Relaxed structures from a DFT study of these cases:
- an O vacancy with added N near the interface of amorphous Al2O3 on amorphous InGaZn4O7
- an O vacancy near the interface of amorphous Al2O3 on amorphous InGaZn4O7

They can include metastable forms and reference structures, such as a clean host or a free molecule. Learned potentials proposed many of the starting structures, and made any amorphous part.

A periodic cell (Al52Ga11In11NO154Zn44, charge +2, net moment 1 μB), relaxed in HSE06:
273
Lattice="11 0 0 0 11 0 0 0 25.5228" pbc="T T T"
Zn 3.536 4.371 0.038
Zn 0.558 1.354 0.16
O 5.497 3.884 0.17
O 8.566 7.749 0.178
Al 10.681 4.582 0.342
Zn 2.217 7.002 0.422
Zn 5.096 8.655 0.388
Ga 6.646 0.485 0.503
Zn 10.512 7.895 0.451
O 7.003 9.716 0.572
In 7.581 5.823 0.68
O 3.205 8.862 0.78
Zn 8.62 2.297 1.394
O 2.989 5.596 1.416
O 6.021 7.198 1.414
O 3.931 1.869 1.651
O 10.436 1.552 1.8
O 6.872 1.358 2.099
O 7.774 3.976 2.051
O 10.859 4.466 2.129
O 0.893 7.584 2.099
In 7.75 8.441 2.111
In 5.725 3.187 2.238
Zn 4.466 6.511 2.349
Zn 1.368 5.672 2.576
O 8.68 6.585 2.563
Zn 2.383 8.898 2.62
Zn 10.696 10.885 2.745
O 9.545 9.339 2.937
Ga 3.061 0.963 3.013
O 1.675 10.687 3.008
Zn 0.339 2.769 3.147
O 4.895 4.872 3.276
Zn 10.495 7.674 3.52
In 8.957 4.804 3.621
O 3.809 7.896 3.604
O 6.966 9.57 3.633
O 4.395 0.001 3.808
Zn 6.31 0.62 3.831
O 2.182 2.43 3.797
O 5.511 2.529 4.336
O 1.976 5.434 4.441
Zn 5.294 8.925 4.419
In 3.48 3.841 4.581
Ga 8.656 9.991 4.586
O 10.216 3.367 4.689
O 10.286 0.147 4.755
Zn 5.779 5.72 4.794
O 0.951 8.376 4.841
O 9.984 6.292 5.022
Zn 2.628 7.283 5.057
Zn 1.059 10.333 5.071
O 7.68 0.417 5.324
O 7.593 4.998 5.256
O 6.368 7.358 5.545
Zn 4.248 0.467 5.689
In 0.402 4.808 5.724
O 8.94 8.616 5.788
Zn 9.421 1.555 5.87
Ga 8.143 6.839 5.881
O 4.659 4.636 6.044
In 6.444 3.218 6.143
O 2.392 0.201 6.191
O 5.069 9.734 6.173
In 10.775 7.921 6.558
O 1.787 3.57 6.706
O 3.272 7.693 6.826
Zn 6.623 10.8 6.86
O 5.364 1.455 6.99
Zn 1.504 1.661 6.97
O 8.178 2.432 7.108
Zn 5.326 8.114 7.196
O 0.578 6.132 7.418
Zn 2.786 9.563 7.405
O 10.7 1.46 7.571
O 0.787 9.351 7.573
O 8.73 6.85 7.709
Zn 4.716 5.137 7.905
O 6.269 4.033 8.171
Zn 2.326 6.798 8.219
O 6.76 9.658 8.411
Zn 4.211 1.169 8.525
Zn 9.67 2.815 8.501
Ga 1.965 3.827 8.544
O 5.634 6.757 8.524
Zn 0.037 10.8 8.558
Zn 6.975 2.322 8.735
Zn 7.344 5.593 8.791
O 2.582 2.134 8.945
Zn 10.304 5.668 8.939
O 3.844 10.29 8.891
In 8.287 8.468 9.038
O 3.162 5.1 9.072
O 8.836 4.43 9.319
O 0.457 3.999 9.542
O 9.49 10.062 9.618
O 5.667 1.388 9.877
O 2.473 7.678 9.88
Zn 5.72 10.25 10.034
O 8.554 2 10.052
O 1.168 10.938 10.179
O 10.544 7.014 10.302
O 7.577 7.065 10.394
Zn 5.568 7.273 10.381
In 2.864 9.614 10.641
Ga 8.579 0.309 10.755
In 2.07 1.681 10.947
Zn 3.6 5.089 11.03
Ga 8.431 3.637 11.051
Ga 1.177 7.212 11.051
O 4.801 8.866 11.193
Zn 10.8 9.861 11.207
Ga 5.449 2.418 11.349
O 6.629 3.851 11.341
O 7.149 10.441 11.369
Zn 0.372 4.408 11.494
O 3.786 3.211 11.632
Zn 9.058 6.928 11.676
O 3.365 0.328 11.835
O 9.519 4.89 11.898
O 1.861 5.715 12.017
O 4.953 6.144 11.969
O 1.214 8.776 12.003
O 9.861 0.327 12.064
O 0.738 2.628 12.243
O 9.314 8.652 12.572
Zn 6.449 5.214 12.771
O 8.496 2.549 12.933
Zn 4.86 7.965 12.921
Zn 7.693 9.595 13.007
O 5.618 1.536 13.052
Ga 10.182 1.815 13.052
Al 4.065 0.606 13.392
Zn 10.926 8.743 13.576
Zn 4.287 3.336 13.748
Al 2.404 6.087 13.731
O 7.798 6.121 13.844
O 10.706 6.741 13.84
Zn 9.368 5.05 13.867
O 3.209 7.629 13.895
Ga 7.133 2.109 14.101
O 6.378 8.44 14.13
Zn 1.476 2.588 14.241
O 3.213 1.797 14.303
O 6.218 3.831 14.306
O 4.229 10.101 14.309
O 3.04 4.62 14.445
O 0.022 1.239 14.528
O 10.665 3.861 14.474
N 0.789 6.526 14.57
O 7.191 10.815 14.6
O 1.168 9.67 14.708
Al 2.833 9.055 14.883
Al 7.289 7.242 15.128
Al 5.754 9.886 15.26
Al 0.263 10.917 15.588
O 7.877 1.894 15.858
O 9.621 10.198 15.941
Al 6.191 4.552 15.966
Al 8.114 0.163 16.074
O 6.11 6.322 16.126
Al 10.846 3.853 16.175
O 1.555 3.232 16.304
O 4.691 3.527 16.327
Al 3.002 4.3 16.289
O 8.687 7.448 16.316
O 2.44 6.055 16.434
Al 0.762 6.646 16.43
O 5.38 0.282 16.57
O 3.1 8.852 16.554
O 6.299 8.912 16.668
O 7.772 4.359 16.759
O 10.509 5.489 16.85
Al 9.648 8.78 17.034
O 0.894 0.479 17.052
O 0.361 8.233 17.102
Al 4.902 1.899 17.176
O 9.994 2.894 17.288
Al 8.134 2.703 17.498
Al 8.785 5.647 17.536
Al 1.59 1.938 17.596
Al 6.233 7.444 17.792
Al 1.958 8.895 17.829
O 7.717 10.933 17.789
O 3.314 1.577 17.932
Al 3.308 6.229 17.974
Al 6.035 10.269 17.993
O 6.288 2.547 18.155
O 3.124 4.5 18.153
O 4.933 6.462 18.524
O 7.617 6.569 18.546
O 2.306 7.379 18.709
O 9.508 9.438 18.682
O 1.116 2.862 19.028
O 5.772 8.813 19.024
O 2.238 10.165 18.964
O 8.817 1.922 19.05
Al 10.231 3.107 19.143
O 9.185 4.636 19.067
Al 8.94 0.154 19.242
O 5.155 0.262 19.339
Al 3.374 0.481 19.36
Al 5.83 3.069 19.768
Al 2.528 4.045 19.784
O 6.483 4.67 20.13
O 1.113 5.355 20.058
Al 8.152 5.638 20.138
Al 9.981 8.575 20.114
O 4.022 2.949 20.203
Al 5.226 5.886 20.187
O 10.67 0.297 20.299
O 0.694 8.498 20.262
Al 1.877 7.076 20.412
O 9.268 7.059 20.424
Al 1.183 10.229 20.51
Al 4.98 8.627 20.594
O 7.795 10.783 20.572
O 3.602 5.485 20.66
Al 6.165 0.322 20.913
O 2.466 0.492 20.889
O 10.474 3.096 20.969
O 3.278 8.305 21.019
O 6.055 2.059 21.201
O 5.855 7.175 21.204
Al 0.481 4.466 21.426
O 5.282 9.981 21.643
Al 10.732 1.487 21.69
O 9.524 9.203 21.697
Al 4.432 2.553 21.925
O 2.113 3.82 21.921
O 8.399 5.564 22.003
O 1.819 6.632 22.161
Al 9.027 7.31 22.188
Al 8.433 10.502 22.264
O 0.938 10.136 22.432
O 9.23 1.153 22.543
Al 3.268 5.314 22.507
Al 2.35 0.354 22.671
O 4.021 1.114 22.833
O 4.718 4.057 22.835
Al 2.993 8.043 22.792
O 1.063 1.677 22.933
O 6.843 0.301 22.981
O 10.757 4.845 22.993
O 7.638 7.935 23.021
Al 5.983 7.217 23.109
O 4.221 6.788 23.16
O 10.442 7.499 23.271
O 7.539 3.397 23.406
Al 8.924 4.612 23.359
Al 10.617 9.314 23.411
Al 5.07 10.525 23.398
Al 7.878 1.676 23.541
O 3.269 9.814 23.489
Al 1.623 3.288 23.737
Al 0.812 6.357 23.684
O 8.971 9.959 23.93
Al 6.037 4.226 24.03
O 2.258 5.059 24.049
O 5.749 8.85 24.089
O 6.56 5.876 24.215
O 1.947 7.845 24.243
Al 7.713 8.882 24.565
O 3.014 2.738 24.703
Al 2.121 9.56 25.001
O 5.051 0.377 25.094
O 0.399 3.18 25.094
O 9.068 4.739 25.137
O 0.305 9.513 25.117
O 7.991 1.478 25.259
O 2.169 0.335 25.384
O 0.345 6.146 25.439
Al 3.625 1.351 25.509

A periodic cell (Al52Ga11In11NO154Zn44, charge +2, net moment 1 μB), relaxed in HSE06:
273
Lattice="11 0 0 0 11 0 0 0 25.5228" pbc="T T T"
Al 3.623 1.35 0
Zn 3.538 4.365 0.03
Zn 0.563 1.348 0.184
O 5.493 3.868 0.163
O 8.572 7.753 0.187
Al 10.699 4.573 0.337
Zn 2.225 7.007 0.416
Zn 10.522 7.893 0.441
Zn 5.098 8.652 0.404
Ga 6.639 0.49 0.506
O 6.999 9.721 0.581
In 7.59 5.824 0.688
O 3.204 8.858 0.776
Zn 8.615 2.3 1.402
O 2.998 5.597 1.403
O 6.026 7.199 1.425
O 3.929 1.881 1.658
O 10.432 1.557 1.811
O 6.865 1.365 2.101
O 7.768 3.982 2.057
O 10.874 4.464 2.121
O 0.893 7.587 2.088
In 7.753 8.444 2.124
In 5.717 3.194 2.25
Zn 4.467 6.51 2.357
Zn 1.377 5.674 2.57
O 8.683 6.584 2.562
Zn 2.379 8.905 2.62
Zn 10.696 10.893 2.765
Ga 3.06 0.969 3.019
O 9.546 9.344 2.951
O 1.675 10.693 3.016
Zn 0.342 2.778 3.154
O 4.887 4.875 3.293
Zn 10.501 7.677 3.518
In 8.95 4.809 3.631
O 3.809 7.904 3.601
O 6.97 9.578 3.644
O 4.402 0.008 3.802
Zn 6.317 0.631 3.84
O 2.184 2.438 3.802
O 5.517 2.535 4.349
O 1.977 5.448 4.437
Zn 5.29 8.938 4.423
In 3.471 3.846 4.611
Ga 8.658 9.998 4.602
O 10.217 3.384 4.689
O 10.287 0.154 4.769
Zn 5.773 5.724 4.814
O 0.954 8.386 4.833
O 9.978 6.307 5.021
Zn 2.632 7.294 5.059
Zn 1.062 10.341 5.089
O 7.682 0.426 5.339
O 7.59 5.004 5.266
O 6.372 7.368 5.548
Zn 4.258 0.487 5.681
In 0.403 4.824 5.72
O 8.94 8.629 5.812
Zn 9.425 1.557 5.896
Ga 8.145 6.845 5.891
O 4.657 4.643 6.068
O 2.405 0.218 6.186
In 6.448 3.225 6.163
O 5.056 9.742 6.178
In 10.786 7.94 6.556
O 1.809 3.582 6.682
O 3.271 7.704 6.827
Zn 6.617 10.806 6.869
O 5.371 1.461 6.986
Zn 1.515 1.671 6.973
O 8.197 2.459 7.128
Zn 5.334 8.12 7.2
O 0.583 6.149 7.406
Zn 2.814 9.583 7.401
O 10.713 1.47 7.574
O 0.804 9.377 7.556
O 8.726 6.85 7.717
Zn 4.704 5.136 7.94
O 6.263 4.039 8.189
Zn 2.332 6.813 8.224
O 6.751 9.653 8.409
Zn 4.239 1.187 8.531
Zn 9.711 2.839 8.534
Ga 1.974 3.844 8.522
O 5.615 6.764 8.532
Zn 0.047 10.81 8.562
Zn 7.023 2.356 8.764
Zn 7.325 5.604 8.82
O 2.598 2.152 8.924
Zn 10.268 5.7 8.906
O 3.847 10.312 8.908
In 8.296 8.487 9.038
O 3.14 5.116 9.105
O 8.824 4.445 9.352
O 0.427 3.999 9.466
O 9.495 10.086 9.623
O 5.694 1.415 9.882
O 2.479 7.673 9.895
Zn 5.702 10.246 10.043
O 8.587 2.016 10.085
O 10.52 7.077 10.238
O 1.17 10.96 10.187
O 7.557 7.084 10.381
Zn 5.548 7.301 10.386
In 2.857 9.625 10.658
Ga 8.564 0.317 10.764
In 2.104 1.691 10.925
Ga 1.145 7.234 11.031
Ga 8.462 3.666 11.097
Zn 3.526 5.17 11.111
O 4.772 8.871 11.219
Zn 10.792 9.896 11.224
Ga 5.458 2.474 11.331
O 7.16 10.387 11.343
O 6.656 3.889 11.364
Zn 0.376 4.401 11.415
O 3.788 3.258 11.615
Zn 9.041 6.948 11.629
O 3.405 0.364 11.821
O 9.571 4.962 11.887
O 4.971 6.154 11.961
O 1.181 8.802 11.97
O 9.807 0.294 12.12
O 1.729 5.748 12.069
O 0.725 2.629 12.165
O 9.318 8.577 12.636
Zn 6.515 5.302 12.761
O 8.547 2.611 12.912
Zn 4.714 7.9 12.944
O 5.661 1.584 13.032
Ga 10.21 1.813 13.019
Zn 7.68 9.547 12.999
Al 4.105 0.639 13.387
Zn 10.965 8.657 13.59
Zn 4.243 3.426 13.673
Zn 9.639 5.328 13.833
O 7.91 6.144 13.829
O 2.983 7.65 13.821
Al 1.993 6.14 13.907
Ga 7.132 2.264 14.038
O 6.301 8.363 14.1
Zn 1.53 2.746 14.163
O 0.19 6.785 14.247
O 3.252 1.838 14.29
O 6.183 3.929 14.283
O 4.216 10.099 14.262
O 10.819 4.013 14.449
O 2.83 4.549 14.38
O 0.062 1.396 14.532
O 7.155 10.703 14.576
O 1.136 9.775 14.663
Al 2.773 9.107 14.827
Al 7.38 7.292 15.076
Al 5.724 9.804 15.229
Al 0.266 0.033 15.554
O 7.798 1.902 15.786
N 1.953 6.381 15.828
O 9.617 10.396 15.937
Al 8.032 0.175 16.005
Al 6.199 4.57 15.969
Al 0.098 6.913 16.04
O 8.898 7.69 16.035
O 6.267 6.334 16.132
Al 10.866 3.862 16.153
Al 3.06 4.232 16.245
O 1.561 3.255 16.345
O 4.723 3.506 16.333
O 3.183 6.132 16.322
O 3.095 8.921 16.491
O 5.373 0.226 16.556
O 6.348 8.873 16.657
O 10.34 5.5 16.753
O 7.69 4.259 16.858
O 0.876 0.531 17.05
O 0.273 8.361 17.044
Al 9.608 8.99 17.015
Al 4.908 1.844 17.156
O 9.95 2.948 17.276
Al 8.094 2.594 17.482
Al 1.609 1.953 17.6
Al 8.788 5.407 17.651
Al 1.925 8.82 17.735
Al 6.299 7.392 17.77
O 7.706 10.952 17.753
O 3.325 1.552 17.929
Al 6.043 10.218 17.969
O 3.01 4.498 18.111
Al 3.396 6.179 18.1
O 6.274 2.454 18.17
O 5.042 6.369 18.546
O 7.736 6.558 18.477
O 2.307 7.338 18.655
O 9.456 9.456 18.709
O 2.185 10.092 18.901
O 8.82 1.898 19.037
O 1.108 2.833 19.046
O 5.807 8.752 19.009
Al 10.237 3.051 19.158
O 9.225 4.588 19.18
Al 8.926 0.146 19.253
O 5.129 0.172 19.324
Al 3.352 0.368 19.287
Al 5.841 3.055 19.755
Al 2.495 4.021 19.775
O 6.531 4.648 20.137
O 1.098 5.338 20.06
Al 9.955 8.559 20.111
O 4.042 3.006 20.179
Al 8.176 5.624 20.195
Al 5.263 5.849 20.235
O 0.668 8.461 20.241
O 10.659 0.283 20.288
Al 1.863 7.062 20.378
O 9.237 7.057 20.453
Al 1.165 10.196 20.462
O 3.592 5.514 20.607
Al 5.001 8.601 20.583
O 7.776 10.78 20.574
O 2.471 0.441 20.827
Al 6.136 0.297 20.89
O 10.481 3.054 20.985
O 3.285 8.298 20.986
O 6.042 2.033 21.174
O 5.884 7.156 21.217
Al 0.472 4.44 21.423
O 5.3 9.944 21.65
Al 10.74 1.447 21.699
O 9.514 9.199 21.698
Al 4.428 2.558 21.895
O 2.127 3.811 21.895
O 8.4 5.561 22.042
O 1.823 6.633 22.141
Al 9.023 7.312 22.216
Al 8.416 10.493 22.268
O 0.934 10.125 22.396
O 9.23 1.136 22.547
Al 3.262 5.317 22.484
Al 2.364 0.331 22.612
O 4.023 1.103 22.78
O 4.73 4.067 22.802
Al 2.99 8.045 22.767
O 1.091 1.656 22.912
O 6.839 0.294 22.994
O 10.764 4.831 22.991
O 7.634 7.937 23.042
O 4.219 6.788 23.134
Al 5.981 7.218 23.129
O 10.45 7.497 23.273
O 7.541 3.386 23.409
Al 8.938 4.59 23.375
Al 10.62 9.316 23.399
Al 5.074 10.522 23.396
O 3.262 9.821 23.472
Al 7.88 1.664 23.55
Al 1.638 3.268 23.726
Al 0.823 6.353 23.674
O 8.973 9.954 23.932
Al 6.035 4.221 24.027
O 2.264 5.046 24.027
O 5.738 8.847 24.102
O 6.548 5.873 24.231
O 1.958 7.842 24.229
Al 7.714 8.888 24.581
O 3.035 2.726 24.681
Al 2.127 9.564 24.996
O 5.046 0.384 25.087
O 0.413 3.167 25.084
O 9.078 4.729 25.147
O 0.313 9.513 25.099
O 7.995 1.473 25.267
O 2.173 0.33 25.427
O 0.358 6.139 25.428

A periodic cell (Al52Ga11In11NO154Zn44, charge +1), relaxed in HSE06:
273
Lattice="11 0 0 0 11 0 0 0 25.5228" pbc="T T T"
Al 3.618 1.349 0.016
Zn 3.539 4.374 0.036
Zn 0.558 1.349 0.18
O 5.492 3.869 0.164
O 8.567 7.76 0.181
Al 10.689 4.582 0.333
Zn 2.224 6.996 0.396
Zn 10.518 7.904 0.44
Zn 5.092 8.651 0.389
Ga 6.638 0.496 0.502
O 6.997 9.726 0.573
In 7.584 5.829 0.68
O 3.199 8.852 0.773
Zn 8.618 2.297 1.409
O 2.995 5.606 1.413
O 6.02 7.203 1.42
O 3.939 1.871 1.674
O 10.435 1.557 1.819
O 6.867 1.366 2.101
O 7.77 3.983 2.058
O 10.869 4.474 2.118
O 0.883 7.595 2.091
In 7.753 8.453 2.115
In 5.718 3.196 2.253
Zn 4.465 6.519 2.363
Zn 1.37 5.687 2.573
O 8.672 6.59 2.56
Zn 2.374 8.907 2.619
Zn 10.721 10.897 2.786
O 9.545 9.358 2.942
Ga 3.059 0.965 3.038
O 1.683 10.69 3.031
Zn 0.343 2.787 3.151
O 4.885 4.88 3.298
Zn 10.496 7.691 3.529
In 8.949 4.818 3.633
O 3.807 7.911 3.608
O 6.966 9.582 3.636
O 4.409 0.012 3.82
Zn 6.318 0.639 3.845
O 2.185 2.447 3.8
O 5.53 2.544 4.353
O 1.976 5.453 4.44
Zn 5.292 8.941 4.431
In 3.467 3.852 4.618
Ga 8.653 10.006 4.59
O 10.218 3.387 4.686
O 10.285 0.157 4.779
Zn 5.768 5.723 4.824
O 0.939 8.376 4.847
O 9.978 6.299 5.023
Zn 2.623 7.304 5.063
Zn 1.028 10.323 5.184
O 7.683 0.428 5.342
O 7.59 5.013 5.272
O 6.361 7.369 5.555
Zn 4.271 0.481 5.702
In 0.402 4.825 5.725
O 8.938 8.622 5.775
Zn 9.435 1.56 5.908
Ga 8.135 6.857 5.899
O 4.654 4.641 6.079
O 2.42 0.233 6.198
In 6.456 3.226 6.169
O 5.085 9.745 6.189
In 10.762 7.927 6.575
O 1.809 3.591 6.689
O 3.264 7.726 6.831
Zn 6.639 10.803 6.888
O 5.389 1.462 6.997
Zn 1.531 1.674 7.012
O 8.208 2.466 7.129
Zn 5.34 8.13 7.218
O 0.585 6.152 7.415
Zn 2.796 9.591 7.421
O 0.76 9.454 7.475
O 10.72 1.481 7.588
O 8.745 6.894 7.721
Zn 4.709 5.123 7.959
O 6.277 4.043 8.191
Zn 2.349 6.8 8.223
O 6.786 9.65 8.43
Zn 4.25 1.185 8.542
Zn 9.72 2.851 8.548
Ga 1.977 3.855 8.532
O 5.615 6.761 8.534
Zn 0.04 10.825 8.606
Zn 7.034 2.357 8.77
Zn 7.332 5.623 8.829
O 2.606 2.159 8.917
Zn 10.277 5.708 8.929
O 3.853 10.312 8.902
O 3.142 5.127 9.12
In 8.345 8.514 9.11
O 8.826 4.463 9.351
O 0.43 4.007 9.476
O 9.524 10.122 9.696
O 5.71 1.403 9.887
O 2.42 7.732 9.856
O 8.584 2.036 10.086
Zn 5.739 10.248 10.065
O 10.49 7.111 10.237
O 1.192 10.987 10.204
O 7.558 7.09 10.396
Zn 5.55 7.292 10.392
In 2.867 9.637 10.663
Ga 8.595 0.365 10.843
In 2.132 1.718 10.944
Ga 1.122 7.269 11.028
Ga 8.46 3.682 11.106
Zn 3.504 5.144 11.171
O 4.78 8.871 11.211
Ga 5.468 2.473 11.331
O 6.646 3.906 11.342
Zn 10.833 10.004 11.347
Zn 0.395 4.42 11.437
O 7.197 10.387 11.371
O 3.788 3.224 11.592
Zn 9.029 6.949 11.668
O 3.432 0.361 11.816
O 9.581 4.97 11.893
O 1.726 5.785 12.05
O 4.965 6.154 11.956
O 1.185 8.819 11.994
O 9.847 0.418 12.178
O 0.778 2.669 12.197
O 9.342 8.584 12.668
Zn 6.502 5.295 12.762
O 8.504 2.612 12.878
Zn 4.702 7.897 12.947
O 5.687 1.574 13.024
Zn 7.689 9.528 13.032
Ga 10.226 1.973 13.132
Al 4.148 0.595 13.378
Zn 10.983 8.569 13.634
Zn 4.303 3.364 13.748
O 7.901 6.168 13.79
O 2.976 7.632 13.814
Zn 9.642 5.359 13.866
Al 2.036 6.111 13.952
Ga 7.143 2.269 14.051
O 6.281 8.355 14.096
Zn 1.628 2.652 14.169
O 2.81 4.458 14.225
O 4.213 10.053 14.248
O 3.335 1.76 14.339
O 6.198 3.928 14.296
O 0.221 6.692 14.293
O 10.582 3.815 14.398
O 0.168 1.319 14.509
O 7.149 10.674 14.594
O 1.136 9.699 14.699
Al 2.781 9.061 14.847
Al 7.331 7.269 15.066
Al 5.703 9.8 15.24
Al 0.28 10.979 15.563
O 7.83 1.874 15.772
N 2.047 6.076 15.896
O 9.629 10.347 15.935
Al 8.05 0.143 16.006
Al 6.135 4.568 15.994
Al 10.829 3.804 16.1
O 3.511 6.196 16.137
O 6.256 6.323 16.142
Al 0.392 6.77 16.109
O 8.716 7.709 16.099
Al 2.928 4.376 16.17
O 1.531 3.204 16.27
O 4.642 3.521 16.285
O 5.35 0.251 16.537
O 3.087 8.934 16.517
O 10.328 5.473 16.676
O 6.226 8.882 16.678
O 7.664 4.25 16.842
O 0.283 8.27 17.04
Al 9.614 8.911 16.991
O 0.863 0.492 17.067
Al 4.848 1.874 17.093
O 9.935 2.92 17.262
Al 8.075 2.589 17.468
Al 1.591 1.945 17.555
Al 8.775 5.42 17.597
O 7.69 10.938 17.745
Al 6.311 7.409 17.776
Al 1.915 8.825 17.753
O 3.297 1.555 17.917
Al 3.438 6.271 17.892
O 2.989 4.597 18.041
Al 6.009 10.232 17.958
O 6.231 2.463 18.128
O 7.727 6.54 18.483
O 5.027 6.426 18.556
O 2.341 7.336 18.634
O 9.476 9.442 18.684
O 2.18 10.093 18.914
O 8.803 1.89 19.028
O 1.103 2.864 18.988
O 5.869 8.779 19.046
Al 10.229 3.053 19.129
O 9.222 4.591 19.138
Al 8.916 0.13 19.227
O 5.1 0.173 19.316
Al 3.329 0.387 19.278
Al 5.801 3.065 19.716
Al 2.489 4.081 19.66
O 4 3.038 20.139
O 6.5 4.652 20.112
O 1.107 5.323 20.063
Al 9.97 8.547 20.092
Al 8.166 5.622 20.156
Al 5.229 5.86 20.218
O 0.686 8.441 20.228
O 10.655 0.272 20.284
Al 1.918 7.034 20.36
O 9.24 7.05 20.438
Al 1.163 10.186 20.462
O 3.573 5.521 20.638
Al 5.016 8.607 20.584
O 7.766 10.793 20.563
O 2.452 0.459 20.826
Al 6.119 0.307 20.863
O 10.498 3.044 20.961
O 3.297 8.301 20.988
O 5.991 2.041 21.141
O 5.871 7.149 21.225
Al 0.498 4.415 21.425
O 5.296 9.96 21.649
Al 10.739 1.442 21.688
O 9.507 9.197 21.678
Al 4.373 2.579 21.865
O 2.129 3.795 21.963
O 8.388 5.554 22.018
O 1.821 6.634 22.141
Al 9.014 7.307 22.194
Al 8.41 10.499 22.247
O 0.934 10.113 22.388
O 9.228 1.14 22.538
Al 3.255 5.316 22.498
Al 2.355 0.335 22.608
O 4.003 1.123 22.777
O 4.719 4.064 22.806
Al 2.983 8.047 22.763
O 1.072 1.642 22.93
O 6.835 0.309 22.992
O 10.758 4.83 22.979
O 7.632 7.926 23.038
Al 5.974 7.214 23.122
O 4.21 6.794 23.154
O 10.437 7.496 23.262
O 7.539 3.385 23.404
Al 8.931 4.597 23.358
Al 10.611 9.312 23.385
Al 5.07 10.542 23.387
Al 7.884 1.665 23.549
O 3.258 9.831 23.475
Al 1.634 3.269 23.74
Al 0.812 6.357 23.664
O 8.964 9.955 23.913
Al 6.029 4.215 24.02
O 2.26 5.064 24.057
O 5.741 8.856 24.094
O 6.541 5.868 24.227
O 1.944 7.853 24.224
Al 7.707 8.89 24.567
O 3.017 2.728 24.715
Al 2.119 9.567 24.995
O 5.043 0.395 25.084
O 0.397 3.17 25.087
O 9.07 4.739 25.135
O 0.302 9.522 25.089
O 8 1.477 25.268
O 0.344 6.151 25.424
O 2.17 0.326 25.451
